Relaxed point defects in Ba2La3Si3O12F (P63/m)

Each is one defect in a periodic cell, named by the atoms that it adds and removes. Nearby atoms may have rearranged, and its site needn't be the most stable one. Unless it was free, the lattice is the bulk crystal's, which may come from another functional.

One interstitial Si atom (Ba8F4La12O48Si13, charge +3, atomic moments summing to 0.6 μB), loosely relaxed in r2SCAN:
85
Lattice="4.9683 -8.6054 0 -4.9683 -8.6054 0 0 0 -14.7902" pbc="T T T"
Ba -0.039 -11.446 -14.765
Ba -0.014 -5.791 -14.777
O -2.908 -10.68 -14.285
O 0.735 -14.327 -14.201
O 2.055 -9.334 -14.167
O 1.959 -12.271 -12.987
Si -3.028 -11.688 -12.988
La -2.486 -8.558 -12.992
O -1.917 -6.144 -12.963
O 0.535 -3.892 -13.02
La -1.195 -2.156 -12.962
F -0.028 -17.144 -12.925
Si 1.694 -13.877 -12.946
O -1.735 -12.687 -12.914
O -0.271 -9.378 -12.885
Si 1.238 -8.76 -12.858
La 3.647 -6.414 -12.937
O 1.27 -7.148 -12.832
O -2.997 -10.653 -11.702
O 0.79 -14.222 -11.6
O 2.082 -9.376 -11.591
Ba -0.006 -11.465 -11.157
Ba -0.084 -5.676 -11.138
O -2.102 -7.818 -10.576
O -0.802 -2.801 -10.554
O 3.119 -6.486 -10.503
O 1.674 -4.403 -9.482
O -1.281 -10.045 -9.354
La -3.658 -6.436 -9.411
O 1.863 -11.081 -9.264
La -3.693 -10.654 -9.329
La 2.492 -8.727 -9.308
Si -1.24 -8.43 -9.312
O 0.29 -7.851 -9.302
Si 2.863 -5.441 -9.334
O -1.937 -4.891 -9.26
Si -1.693 -3.276 -9.264
F -0.011 -17.125 -9.168
O -0.723 -13.378 -8.667
O -2.053 -7.857 -7.997
O -0.774 -2.857 -7.971
O 2.67 -6.35 -7.934
Ba 0.111 -11.072 -7.39
Ba -0.04 -5.805 -7.424
Si -1.049 -14.133 -7.067
O -2.801 -10.722 -6.964
O 0.646 -14.302 -6.86
O 2.142 -9.326 -6.861
O -1.6 -12.903 -6.074
Si -2.892 -11.811 -5.757
O 0.682 -3.992 -5.663
O 1.854 -12.319 -5.585
O -1.963 -6.156 -5.624
La -1.182 -2.333 -5.591
Si 1.639 -13.924 -5.525
Si 1.403 -8.704 -5.525
La -2.333 -8.615 -5.539
O 1.431 -7.093 -5.497
O -0.103 -9.312 -5.411
F -4.738 -8.92 -5.435
La 3.787 -7.15 -4.605
O -2.587 -10.985 -4.39
O 2.389 -9.216 -4.29
O 0.766 -14.354 -4.215
Ba -0.032 -11.552 -3.721
Ba 0.009 -5.717 -3.663
O -2.109 -7.861 -3.181
O -0.756 -2.945 -3.231
O 2.562 -6.446 -2.897
F -0.151 -16.939 -2.377
O 1.83 -11.059 -1.951
La -3.67 -10.698 -1.896
O -1.311 -10.084 -1.899
Si -1.3 -8.467 -1.884
Si -1.696 -3.203 -1.901
O -0.628 -13.357 -1.823
O 0.214 -7.872 -1.814
La 1.287 -14.93 -1.732
Si 2.887 -5.429 -1.651
O -1.888 -4.819 -1.734
La 2.4 -8.705 -1.634
O 1.661 -4.36 -1.647
O -0.834 -2.503 -0.681
O -2.178 -7.904 -0.599
O 2.818 -6.462 -0.388

F in place of one O atom (Ba8F5La12O47Si12, charge +1), relaxed in r2SCAN:
84
Lattice="4.9683 -8.6054 0 -4.9683 -8.6054 0 0 0 -14.7902" pbc="T T T"
Ba 0.068 -11.501 -14.777
O 0.786 -14.351 -14.231
F -2.872 -10.806 -14.213
O 2.099 -9.355 -14.236
O -0.267 -9.368 -12.959
Si 1.257 -8.763 -12.951
F -4.917 -8.649 -13.049
O 0.59 -3.91 -12.952
Si 1.699 -13.923 -12.935
O -1.676 -12.731 -12.936
O 1.923 -12.306 -12.918
La -2.43 -8.425 -12.869
O 1.265 -7.145 -12.948
La 3.672 -6.508 -12.948
O -1.845 -6.096 -12.939
La -1.242 -2.194 -12.934
Si -2.97 -11.793 -12.821
O 0.794 -14.419 -11.658
O -2.885 -10.659 -11.686
O 2.097 -9.345 -11.659
Ba 0.027 -11.446 -11.102
Ba 0.008 -5.745 -11.045
O 2.895 -6.489 -10.563
O -0.778 -2.844 -10.554
O -2.073 -7.828 -10.54
O -0.571 -13.28 -9.262
O -1.294 -10.055 -9.256
F -4.959 -8.598 -9.287
Si 2.993 -5.481 -9.263
O -1.942 -4.886 -9.25
O 1.714 -4.459 -9.272
Si -1.7 -3.27 -9.256
La 1.2 -14.995 -9.221
O 1.873 -11.055 -9.248
La -3.668 -10.739 -9.207
La 2.464 -8.655 -9.232
Si -1.269 -8.438 -9.235
O 0.252 -7.844 -9.229
O -2.117 -7.86 -7.953
O 2.905 -6.493 -7.968
O -0.777 -2.836 -7.963
Ba 0.003 -11.47 -7.368
Ba 0.002 -5.734 -7.42
O -2.899 -10.713 -6.858
O 0.788 -14.378 -6.831
O 2.103 -9.351 -6.841
O -1.697 -12.734 -5.556
Si -2.987 -11.735 -5.574
La -2.465 -8.535 -5.557
O 1.283 -7.145 -5.552
O 0.579 -3.931 -5.552
La -1.221 -2.207 -5.566
Si 1.702 -13.938 -5.534
O 1.934 -12.32 -5.545
O -0.252 -9.36 -5.543
Si 1.272 -8.764 -5.547
La 3.66 -6.463 -5.545
O -1.863 -6.147 -5.529
F -0.003 -0.011 -5.546
O -2.904 -10.713 -4.28
O 2.103 -9.349 -4.252
O 0.781 -14.368 -4.241
Ba -0.002 -11.467 -3.722
Ba 0.001 -5.761 -3.669
O -0.788 -2.876 -3.167
O -2.158 -7.923 -3.099
O 2.871 -6.493 -3.133
La -3.703 -10.739 -2.025
O 1.878 -11.067 -1.853
La 2.444 -8.655 -1.859
F 4.947 -8.607 -1.892
La 1.197 -15.014 -1.849
O -0.572 -13.292 -1.847
O -1.342 -10.108 -1.776
Si -1.314 -8.483 -1.8
O 0.208 -7.888 -1.827
Si 2.984 -5.476 -1.844
O -1.942 -4.897 -1.828
O 1.714 -4.442 -1.843
Si -1.694 -3.281 -1.848
O -0.749 -2.828 -0.575
O -2.135 -7.89 -0.501
O 2.882 -6.484 -0.543
Ba 0.013 -5.737 -0.046

F in place of one Ba atom (Ba7F5La12O48Si12, charge -1), loosely relaxed in r2SCAN:
84
Lattice="4.9683 -8.6054 0 -4.9683 -8.6054 0 0 0 -14.7902" pbc="T T T"
O 0.85 -14.726 -14.153
O -3.205 -10.519 -14.198
O 2.329 -9.106 -14.14
F -0.755 -12.325 -13.766
O -2.08 -12.862 -13.309
O 1.907 -12.373 -13.022
Si -3.157 -11.559 -12.988
La 3.619 -10.845 -13.012
O -0.23 -9.237 -12.989
La -2.416 -8.472 -12.999
La 3.728 -6.711 -12.996
Si 1.686 -13.979 -12.948
Si 1.285 -8.689 -12.932
O 1.313 -7.062 -12.885
O -1.828 -6.104 -12.88
O 0.543 -3.915 -12.872
F 0.033 -0.12 -12.623
O -2.709 -10.784 -11.656
O 0.741 -14.332 -11.643
O 2.046 -9.341 -11.619
Ba 0.033 -11.417 -11.248
Ba 0.003 -5.742 -11.027
O 2.934 -6.493 -10.556
O -2.11 -7.836 -10.525
O -0.775 -2.831 -10.549
O -0.576 -13.239 -9.282
O 1.861 -11.058 -9.275
O -1.273 -10.054 -9.262
Si 3.008 -5.471 -9.266
O 1.709 -4.471 -9.256
Si -1.702 -3.258 -9.258
La 1.192 -14.985 -9.25
La -3.641 -10.742 -9.24
La 2.471 -8.66 -9.235
F -4.953 -8.602 -9.212
Si -1.277 -8.435 -9.239
O 0.249 -7.837 -9.229
O -1.945 -4.876 -9.243
O 2.931 -6.478 -7.964
O -0.784 -2.828 -7.958
O -2.104 -7.857 -7.939
Ba 0.012 -11.464 -7.354
Ba 0.006 -5.727 -7.427
O 0.793 -14.306 -6.863
O -2.853 -10.726 -6.872
O 2.086 -9.368 -6.859
Si -2.964 -11.709 -5.555
F -4.962 -8.6 -5.638
O 1.286 -7.149 -5.575
O -1.85 -6.113 -5.567
O 0.605 -3.924 -5.57
Si 1.707 -13.918 -5.548
O -1.678 -12.715 -5.5
O 1.94 -12.3 -5.496
O -0.233 -9.371 -5.501
Si 1.287 -8.77 -5.548
La -2.445 -8.526 -5.518
La 3.671 -6.446 -5.517
La -1.195 -2.204 -5.518
O 0.791 -14.421 -4.283
O -2.936 -10.667 -4.286
O 2.167 -9.323 -4.277
Ba 0.019 -5.736 -3.662
Ba 0.017 -11.461 -3.514
O -2.075 -7.802 -3.145
O 2.847 -6.51 -3.146
O -0.737 -2.89 -3.141
O -0.531 -13.386 -1.875
La -3.633 -10.767 -1.853
O -1.38 -10.027 -1.85
F -4.946 -8.614 -1.874
O 0.262 -7.847 -1.867
O -1.93 -4.891 -1.857
La 1.221 -14.984 -1.818
O 1.951 -10.995 -1.844
La 2.456 -8.675 -1.827
Si -1.268 -8.428 -1.843
Si 3.011 -5.511 -1.837
O 1.732 -4.489 -1.821
Si -1.682 -3.276 -1.838
O -2.037 -7.781 -0.543
O 2.92 -6.529 -0.546
O -0.749 -2.903 -0.536
Ba 0.022 -5.744 -0.024

F in place of one Ba atom (Ba7F5La12O48Si12, charge -3), loosely relaxed in r2SCAN:
84
Lattice="4.9683 -8.6054 0 -4.9683 -8.6054 0 0 0 -14.7902" pbc="T T T"
O 1.094 -14.8 -14.163
O 2.081 -9.226 -14.234
O -2.955 -10.802 -14.144
F -0.426 -12.754 -13.761
La -1.236 -14.785 -13.028
La 3.638 -10.702 -12.997
La -2.546 -8.504 -13.015
O 0.27 -3.797 -13.001
Si 1.843 -14.011 -12.925
O 2.142 -12.425 -12.939
O -0.31 -9.123 -12.885
Si 1.239 -8.65 -12.949
F 4.834 -8.502 -12.944
O 1.368 -7.034 -12.941
O -1.709 -6.212 -12.815
Si 1.717 -3.072 -12.789
O -2.355 -12.875 -12.188
O 0.869 -14.354 -11.632
O -3.256 -10.494 -11.638
O 2.013 -9.318 -11.646
Ba -0.024 -11.496 -11.48
Ba 0.157 -5.638 -11.089
O -2.208 -7.883 -10.498
O -0.783 -2.758 -10.478
O 2.925 -6.564 -10.447
La 1.216 -14.989 -9.295
O -0.553 -13.277 -9.292
O 1.822 -11.103 -9.297
La -3.674 -10.705 -9.259
O -1.27 -10.081 -9.332
La 2.445 -8.679 -9.301
Si -1.287 -8.46 -9.277
O 0.227 -7.833 -9.289
O -1.901 -4.895 -9.262
Si 3.017 -5.48 -9.218
O 1.744 -4.446 -9.168
Si -1.725 -3.268 -9.243
F 4.95 -8.584 -9.082
O -2.063 -7.905 -7.928
O 2.917 -6.452 -7.887
O -0.84 -2.857 -7.91
Ba 0.015 -5.745 -7.459
Ba -0.01 -11.469 -7.42
O 0.797 -14.319 -6.877
O 2.07 -9.373 -6.886
O -2.838 -10.7 -6.848
Si 1.707 -13.924 -5.567
Si -2.952 -11.706 -5.55
Si 1.289 -8.784 -5.564
F -4.951 -8.608 -5.637
O 1.263 -7.164 -5.583
O -1.842 -6.104 -5.589
O 0.626 -3.93 -5.592
O -1.669 -12.722 -5.516
O 1.931 -12.305 -5.519
O -0.227 -9.396 -5.508
La -2.434 -8.536 -5.522
La 3.669 -6.462 -5.533
La -1.19 -2.213 -5.534
O 0.802 -14.43 -4.299
O -2.911 -10.683 -4.269
O 2.19 -9.324 -4.306
Ba 0.028 -5.724 -3.67
Ba 0.015 -11.493 -3.571
O -2.04 -7.774 -3.18
O 2.815 -6.526 -3.181
O -0.692 -2.923 -3.201
O -0.529 -13.419 -1.953
O 1.956 -11.009 -1.97
O -1.318 -10.028 -1.935
F -4.911 -8.597 -1.906
Si -1.235 -8.43 -1.893
O 0.282 -7.824 -1.896
Si 3.006 -5.523 -1.883
O 1.735 -4.491 -1.862
Si -1.649 -3.241 -1.895
La 1.251 -14.971 -1.763
La 2.46 -8.701 -1.782
O -1.882 -4.862 -1.835
La -3.561 -10.773 -1.741
O -2.044 -7.858 -0.595
O 2.911 -6.515 -0.582
O -0.754 -2.724 -0.624
Ba -0.009 -5.735 -0.011

F in place of one Ba atom (Ba7F5La12O48Si12, charge -2, atomic moments summing to 0.9 μB), loosely relaxed in r2SCAN:
84
Lattice="4.9683 -8.6054 0 -4.9683 -8.6054 0 0 0 -14.7902" pbc="T T T"
O 0.994 -14.799 -14.159
O -3.088 -10.669 -14.199
O 2.159 -9.161 -14.216
F -0.561 -12.779 -13.531
La -1.219 -15.068 -13.03
O 2.02 -12.425 -12.951
La 3.557 -10.754 -13.017
Si 1.232 -8.662 -12.955
La -2.492 -8.488 -13.014
Si 1.776 -14.023 -12.932
O -0.296 -9.183 -12.941
O 1.326 -7.048 -12.916
O -1.744 -6.17 -12.876
O 0.287 -3.762 -12.867
Si 1.716 -2.997 -12.9
F 4.915 -8.643 -12.759
O 2.52 -4.425 -12.751
O 0.85 -14.421 -11.627
O -2.909 -10.663 -11.623
O 1.994 -9.334 -11.648
Ba -0.026 -11.442 -11.349
Ba 0.06 -5.72 -11.063
O -2.125 -7.843 -10.51
O 2.938 -6.539 -10.512
O -0.785 -2.708 -10.486
La 1.222 -14.983 -9.279
O -0.562 -13.256 -9.306
O 1.83 -11.079 -9.281
O -1.264 -10.059 -9.279
La 2.472 -8.672 -9.283
Si 3.015 -5.477 -9.259
O -1.904 -4.867 -9.278
O 1.731 -4.454 -9.261
La -3.656 -10.715 -9.244
Si -1.266 -8.441 -9.248
O 0.255 -7.833 -9.247
Si -1.712 -3.241 -9.246
F 0.014 -17.182 -9.142
O -2.071 -7.866 -7.929
O 2.914 -6.448 -7.932
O -0.818 -2.847 -7.916
Ba 0.004 -11.468 -7.385
Ba 0.021 -5.721 -7.447
O 0.799 -14.297 -6.875
O -2.842 -10.711 -6.865
O 2.091 -9.359 -6.878
Si 1.713 -13.914 -5.561
Si -2.953 -11.702 -5.555
Si 1.292 -8.77 -5.565
F -4.948 -8.599 -5.621
O 1.276 -7.149 -5.584
O -1.839 -6.098 -5.584
O 0.622 -3.922 -5.582
O -1.67 -12.714 -5.51
O 1.937 -12.295 -5.504
O -0.224 -9.381 -5.515
La -2.429 -8.521 -5.523
La 3.674 -6.451 -5.533
La -1.19 -2.202 -5.528
O 0.802 -14.423 -4.296
O -2.916 -10.666 -4.284
O 2.177 -9.316 -4.295
Ba 0.032 -5.72 -3.668
Ba 0.022 -11.481 -3.549
O -2.047 -7.781 -3.169
O 2.842 -6.505 -3.171
O -0.703 -2.902 -3.178
O -0.512 -13.401 -1.905
O 1.961 -11 -1.919
O -1.333 -10.019 -1.907
F -4.933 -8.599 -1.892
Si -1.241 -8.42 -1.872
O 0.276 -7.812 -1.879
Si 3.022 -5.508 -1.865
O 1.753 -4.474 -1.854
Si -1.656 -3.254 -1.873
La 1.25 -14.977 -1.802
La -3.594 -10.754 -1.819
La 2.456 -8.679 -1.822
O -1.892 -4.874 -1.847
O -2.043 -7.825 -0.577
O 2.919 -6.519 -0.573
O -0.745 -2.808 -0.585
Ba 0.048 -5.691 -0.005

F in place of one La atom (Ba8F5La11O48Si12, charge -2), loosely relaxed in r2SCAN:
84
Lattice="4.9683 -8.6054 0 -4.9683 -8.6054 0 0 0 -14.7902" pbc="T T T"
Ba -0.176 -11.347 -14.76
O -2.899 -10.948 -14.326
O 1.948 -9.396 -14.282
O 0.821 -14.279 -14.242
F -0.999 -8.606 -13.828
F 4.479 -8.791 -12.972
La -1.152 -15.09 -12.94
Si 1.66 -13.724 -12.943
O -1.663 -12.809 -12.945
O 1.564 -12.075 -12.944
Si -2.974 -11.807 -12.94
Si 1.406 -8.739 -12.916
O 1.426 -7.14 -12.928
O -1.739 -5.391 -12.939
O 0.603 -4.032 -12.938
La -1.259 -2.469 -12.94
O -0.203 -9.247 -12.664
O 0.822 -14.259 -11.632
O -2.887 -10.949 -11.556
O 2.015 -9.431 -11.593
Ba -0.169 -11.479 -11.067
Ba -0.051 -5.868 -11.073
O 2.99 -6.588 -10.486
O -0.841 -2.884 -10.522
O -2.068 -7.667 -10.35
La 1.219 -15.023 -9.282
La -3.669 -10.798 -9.35
O 1.661 -4.571 -9.252
O -0.627 -13.286 -9.194
O 1.818 -11.101 -9.216
O -1.351 -10.016 -9.19
La 2.491 -8.713 -9.217
Si 2.973 -5.544 -9.217
O -1.948 -4.902 -9.164
Si -1.739 -3.292 -9.21
F -4.929 -8.636 -9.138
Si -1.27 -8.4 -9.148
O 0.296 -7.907 -9.141
O 2.884 -6.535 -7.905
O -0.812 -2.809 -7.941
O -2.027 -7.827 -7.804
Ba -0.042 -11.466 -7.356
Ba -0.001 -5.749 -7.418
O 0.758 -14.362 -6.826
O -2.896 -10.73 -6.847
O 2.114 -9.357 -6.82
O 1.895 -12.281 -5.552
La -2.476 -8.543 -5.557
Si 1.68 -13.906 -5.543
O -1.727 -12.753 -5.538
Si -3.001 -11.723 -5.546
O -0.236 -9.392 -5.527
Si 1.276 -8.777 -5.529
F 4.952 -8.609 -5.533
O 1.268 -7.16 -5.526
La 3.662 -6.47 -5.536
O -1.874 -6.072 -5.545
O 0.563 -3.926 -5.55
La -1.21 -2.204 -5.543
O 0.759 -14.323 -4.244
O -2.915 -10.724 -4.248
O 2.125 -9.355 -4.245
Ba -0.039 -11.477 -3.717
Ba -0.016 -5.724 -3.668
O -2.059 -7.803 -3.304
O 2.917 -6.509 -3.153
O -0.824 -2.83 -3.146
Si -1.288 -8.386 -1.982
O 0.275 -7.89 -1.97
O 1.811 -11.088 -1.856
O -1.365 -9.999 -1.925
F -4.948 -8.625 -1.931
O -1.965 -4.898 -1.902
Si -1.752 -3.287 -1.868
La 1.175 -14.992 -1.811
O -0.644 -13.238 -1.832
La 2.48 -8.697 -1.841
Si 2.966 -5.514 -1.841
O 1.641 -4.559 -1.834
La -3.682 -10.785 -1.739
O -2.102 -7.664 -0.773
O 2.966 -6.566 -0.578
O -0.847 -2.868 -0.563
Ba -0.053 -5.868 -0.008

F in place of one La atom (Ba8F5La11O48Si12, charge -4), loosely relaxed in r2SCAN:
84
Lattice="4.9683 -8.6054 0 -4.9683 -8.6054 0 0 0 -14.7902" pbc="T T T"
Ba -0.195 -11.22 -14.757
Ba -0.248 -6.037 -14.659
O -2.907 -10.965 -14.325
O 2.264 -9.319 -14.28
O 0.911 -14.166 -14.248
La -1.112 -15.129 -12.942
Si 1.654 -13.502 -12.942
O -1.603 -12.798 -12.943
O 1.428 -11.881 -12.943
Si -2.947 -11.85 -12.943
O -0.022 -9.409 -12.942
Si 1.435 -8.788 -12.942
F 4.763 -8.718 -12.935
F -1.521 -7.268 -12.937
O 1.532 -7.156 -12.939
O -1.718 -4.803 -12.942
O 0.663 -4.096 -12.942
La -1.224 -2.413 -12.944
O 0.912 -14.162 -11.633
O -2.906 -10.964 -11.562
O 2.262 -9.323 -11.604
Ba -0.25 -6.033 -11.219
Ba -0.194 -11.221 -11.127
O 3.183 -6.61 -10.459
O -0.845 -2.831 -10.477
O -2.222 -7.758 -10.202
La 1.122 -14.989 -9.354
La 1.284 -2.245 -9.39
La 2.526 -8.721 -9.306
O 1.609 -4.642 -9.349
O -0.678 -13.198 -9.196
O 1.82 -11.096 -9.202
O 0.273 -7.972 -9.214
Si 2.972 -5.525 -9.243
O -1.988 -4.923 -9.204
Si -1.753 -3.316 -9.207
O -1.408 -10.038 -9.083
Si -1.3 -8.428 -9.065
F -4.92 -8.668 -9.015
O 2.866 -6.496 -7.912
O -0.827 -2.918 -7.904
O -1.899 -7.807 -7.68
Ba -0.005 -5.766 -7.453
Ba -0.026 -11.483 -7.358
O 0.752 -14.359 -6.836
O -2.937 -10.761 -6.844
O 2.149 -9.365 -6.832
Si 1.676 -13.914 -5.546
O -1.719 -12.764 -5.544
O 1.878 -12.285 -5.547
Si -3.008 -11.754 -5.546
O -0.209 -9.434 -5.544
Si 1.296 -8.802 -5.546
La -2.465 -8.558 -5.549
F 4.954 -8.621 -5.543
O 1.261 -7.183 -5.545
La 3.651 -6.488 -5.548
O -1.866 -6.043 -5.546
O 0.575 -3.988 -5.546
La -1.195 -2.238 -5.547
O 0.754 -14.356 -4.254
O 2.149 -9.365 -4.259
O -2.938 -10.759 -4.25
Ba -0.023 -11.486 -3.736
Ba -0.007 -5.765 -3.639
O -1.903 -7.805 -3.413
O 2.867 -6.495 -3.181
O -0.83 -2.919 -3.189
F -4.92 -8.666 -2.079
O -1.41 -10.037 -2.013
Si -1.301 -8.427 -2.029
O -0.677 -13.199 -1.895
O 1.819 -11.095 -1.889
O 0.272 -7.971 -1.882
Si 2.971 -5.524 -1.851
O -1.986 -4.922 -1.883
Si -1.754 -3.314 -1.884
La 2.526 -8.719 -1.792
La 1.125 -14.99 -1.74
O 1.608 -4.64 -1.749
La 1.281 -2.244 -1.706
O -2.221 -7.759 -0.889
O 3.175 -6.609 -0.633
O -0.844 -2.826 -0.616

F in place of one La atom (Ba8F5La11O48Si12, charge -1, atomic moments summing to 0.9 μB), loosely relaxed in r2SCAN:
84
Lattice="4.9683 -8.6054 0 -4.9683 -8.6054 0 0 0 -14.7902" pbc="T T T"
Ba -0.121 -11.355 -14.786
O -2.931 -10.933 -14.305
O 1.976 -9.391 -14.272
O 0.829 -14.274 -14.236
F -1.008 -8.629 -13.843
La -1.145 -15.106 -12.943
Si 1.679 -13.718 -12.945
O -1.615 -12.775 -12.944
O 1.598 -12.065 -12.946
Si -2.92 -11.81 -12.94
F 4.506 -8.761 -12.919
Si 1.401 -8.733 -12.917
O 1.411 -7.136 -12.928
O -1.719 -5.379 -12.941
O 0.657 -4.018 -12.93
La -1.263 -2.397 -12.939
O -0.206 -9.262 -12.679
O 0.831 -14.254 -11.64
O -2.915 -10.927 -11.579
O 2.011 -9.428 -11.594
Ba -0.078 -5.894 -11.074
Ba -0.112 -11.485 -11.043
O 2.986 -6.581 -10.497
O -0.825 -2.885 -10.529
O -2.074 -7.681 -10.359
La 1.217 -15.021 -9.278
O 1.66 -4.552 -9.275
O -0.621 -13.29 -9.197
O 1.835 -11.097 -9.217
La -3.689 -10.796 -9.244
O -1.377 -10.033 -9.192
La 2.488 -8.705 -9.205
Si -1.286 -8.416 -9.15
Si 2.971 -5.533 -9.229
O -1.943 -4.909 -9.173
Si -1.73 -3.299 -9.221
F -4.936 -8.637 -9.114
O 0.281 -7.926 -9.147
O 2.861 -6.52 -7.916
O -0.803 -2.822 -7.945
O -2.052 -7.84 -7.814
Ba -0.032 -11.472 -7.366
Ba -0.004 -5.766 -7.402
O 0.757 -14.364 -6.826
O -2.923 -10.733 -6.845
O 2.114 -9.359 -6.819
O 1.896 -12.285 -5.551
La -2.472 -8.532 -5.553
Si 1.68 -13.91 -5.543
O -1.727 -12.741 -5.538
Si -3.011 -11.731 -5.544
O -0.243 -9.394 -5.532
Si 1.27 -8.78 -5.53
F 4.951 -8.61 -5.535
O 1.271 -7.164 -5.528
La 3.656 -6.463 -5.538
O -1.878 -6.086 -5.546
O 0.556 -3.935 -5.548
La -1.22 -2.211 -5.54
O 0.756 -14.325 -4.245
O -2.939 -10.726 -4.249
O 2.118 -9.36 -4.245
Ba -0.03 -11.476 -3.706
Ba -0.021 -5.743 -3.681
O -2.073 -7.818 -3.296
O 2.896 -6.497 -3.148
O -0.821 -2.83 -3.139
F -4.954 -8.621 -1.956
Si -1.3 -8.403 -1.977
O 0.264 -7.911 -1.958
O -1.397 -10.017 -1.913
La 2.478 -8.685 -1.857
O -1.961 -4.899 -1.896
Si -1.746 -3.29 -1.854
La 1.176 -14.985 -1.819
O -0.64 -13.239 -1.834
O 1.823 -11.08 -1.85
La -3.709 -10.784 -1.847
Si 2.963 -5.503 -1.836
O 1.639 -4.54 -1.813
O -2.105 -7.669 -0.768
O 2.964 -6.558 -0.573
O -0.83 -2.869 -0.555
Ba -0.073 -5.889 -0.014

F in place of one La atom (Ba8F5La11O48Si12, charge -3, atomic moments summing to 0.9 μB), loosely relaxed in r2SCAN:
84
Lattice="4.9683 -8.6054 0 -4.9683 -8.6054 0 0 0 -14.7902" pbc="T T T"
Ba -0.114 -5.956 -14.734
O 0.848 -14.198 -14.251
O -2.901 -10.977 -14.335
O 2.16 -9.372 -14.281
La -1.126 -15.123 -12.944
Si 1.629 -13.589 -12.943
O -1.637 -12.812 -12.941
O 1.508 -11.946 -12.944
Si -2.96 -11.83 -12.941
O -0.103 -9.361 -12.942
Si 1.434 -8.773 -12.941
F 4.645 -8.759 -12.93
F -1.137 -7.584 -12.938
O 1.53 -7.162 -12.939
O -1.749 -5.09 -12.942
O 0.626 -4.058 -12.941
La -1.23 -2.42 -12.944
O 0.848 -14.196 -11.633
O 2.158 -9.375 -11.601
O -2.901 -10.978 -11.547
Ba -0.199 -11.329 -11.081
Ba -0.114 -5.953 -11.147
O 3.058 -6.595 -10.475
O -0.845 -2.857 -10.504
O -2.154 -7.692 -10.26
La -3.682 -10.817 -9.365
La 1.174 -14.986 -9.298
La 2.507 -8.716 -9.267
O 1.627 -4.598 -9.284
O -0.656 -13.235 -9.205
O 1.815 -11.098 -9.213
O 0.284 -7.929 -9.17
Si 2.968 -5.526 -9.231
O -1.96 -4.91 -9.187
Si -1.748 -3.3 -9.21
O -1.388 -10.008 -9.127
F -4.926 -8.638 -9.093
Si -1.291 -8.395 -9.092
O 2.881 -6.51 -7.91
O -0.824 -2.858 -7.923
O -1.976 -7.8 -7.729
Ba -0.039 -11.475 -7.374
Ba -0.011 -5.753 -7.426
O 0.752 -14.346 -6.833
O -2.917 -10.737 -6.844
O 2.132 -9.361 -6.832
Si 1.676 -13.899 -5.547
O -1.723 -12.757 -5.546
O 1.881 -12.272 -5.549
Si -3.002 -11.731 -5.546
O -0.229 -9.412 -5.547
Si 1.28 -8.792 -5.546
F 4.955 -8.609 -5.543
La -2.467 -8.547 -5.549
O 1.264 -7.174 -5.546
La 3.654 -6.477 -5.549
O -1.873 -6.047 -5.547
O 0.571 -3.951 -5.547
La -1.203 -2.216 -5.548
O 0.753 -14.341 -4.258
O 2.13 -9.362 -4.26
O -2.919 -10.736 -4.25
Ba -0.038 -11.475 -3.718
Ba -0.011 -5.753 -3.669
O -1.979 -7.799 -3.366
O 2.882 -6.51 -3.182
O -0.825 -2.859 -3.172
O -1.388 -10.008 -1.967
F -4.928 -8.638 -1.991
Si -1.293 -8.395 -2.003
O -0.656 -13.236 -1.887
O 1.815 -11.098 -1.879
O 0.282 -7.928 -1.924
Si 2.967 -5.526 -1.862
O -1.957 -4.908 -1.902
Si -1.748 -3.298 -1.883
La 1.176 -14.985 -1.799
La 2.504 -8.715 -1.827
O 1.627 -4.598 -1.809
La -3.68 -10.817 -1.726
O -2.156 -7.693 -0.833
O 3.054 -6.593 -0.616
O -0.844 -2.851 -0.591
Ba -0.2 -11.329 -0.012

F in place of one Si atom (Ba8F5La12O48Si11, charge +1), loosely relaxed in r2SCAN:
84
Lattice="4.9683 -8.6054 0 -4.9683 -8.6054 0 0 0 -14.7902" pbc="T T T"
Ba 0.008 -11.651 -14.665
O 0.922 -14.421 -14.252
O 2.136 -9.31 -14.236
F 1.276 -2.781 -13.032
Si 1.803 -13.961 -12.941
O -1.388 -12.944 -12.94
O 2.027 -12.343 -12.943
La 3.727 -10.71 -12.941
O -0.212 -9.402 -12.94
F -4.739 -8.707 -12.916
Si 1.284 -8.746 -12.941
La -2.318 -8.46 -12.945
O 1.218 -7.136 -12.943
La 3.675 -6.4 -12.943
O -1.735 -6.128 -12.941
O 0.371 -3.941 -12.929
O 0.921 -14.415 -11.63
O 2.136 -9.309 -11.646
Ba 0.007 -11.652 -11.216
Ba 0.089 -5.722 -11.021
O -2.313 -10.301 -10.85
O -2.004 -7.617 -10.601
O 2.85 -6.525 -10.459
O -0.784 -2.788 -10.456
O -1.472 -10.014 -9.639
La 1.161 -14.984 -9.281
Si -1.33 -8.334 -9.336
O -0.611 -13.298 -9.204
O 1.814 -11.097 -9.244
La 2.474 -8.692 -9.249
F 4.959 -8.595 -9.181
O 0.226 -7.981 -9.156
Si 2.954 -5.504 -9.179
O -1.947 -4.913 -9.231
Si -1.755 -3.298 -9.226
O 1.68 -4.475 -9.144
La 1.158 -2.175 -9.022
O -2.202 -8.018 -8.01
O 2.862 -6.52 -7.891
O -0.879 -2.89 -7.881
Ba -0.003 -11.47 -7.389
Ba 0 -5.765 -7.4
O 0.775 -14.421 -6.845
O -2.815 -10.73 -6.833
O 2.076 -9.386 -6.836
Si 1.67 -13.968 -5.548
O -1.656 -12.765 -5.546
O 1.848 -12.339 -5.549
Si -2.934 -11.758 -5.548
O -0.279 -9.386 -5.547
Si 1.246 -8.79 -5.546
La -2.478 -8.552 -5.55
O 1.248 -7.175 -5.548
La 3.656 -6.517 -5.547
O -1.876 -6.154 -5.549
O 0.614 -3.92 -5.549
La -1.28 -2.236 -5.545
F 0.008 -0.088 -5.534
O -2.816 -10.729 -4.264
O 2.075 -9.387 -4.256
O 0.775 -14.418 -4.25
Ba -0.001 -11.469 -3.703
Ba 0.001 -5.763 -3.698
O 2.87 -6.525 -3.201
O -0.879 -2.889 -3.212
O -2.204 -8.013 -3.088
La 1.158 -2.173 -2.073
O 1.682 -4.475 -1.956
O -0.61 -13.298 -1.888
F 4.96 -8.595 -1.886
O 0.227 -7.974 -1.948
Si 2.955 -5.504 -1.915
O -1.95 -4.914 -1.868
Si -1.755 -3.299 -1.867
La 1.16 -14.985 -1.82
O 1.816 -11.097 -1.847
La 2.474 -8.691 -1.842
Si -1.328 -8.33 -1.765
O -1.462 -10.011 -1.465
O 2.847 -6.521 -0.633
O -0.781 -2.8 -0.634
O -2.001 -7.616 -0.497
O -2.302 -10.299 -0.254
Ba 0.087 -5.716 -0.073
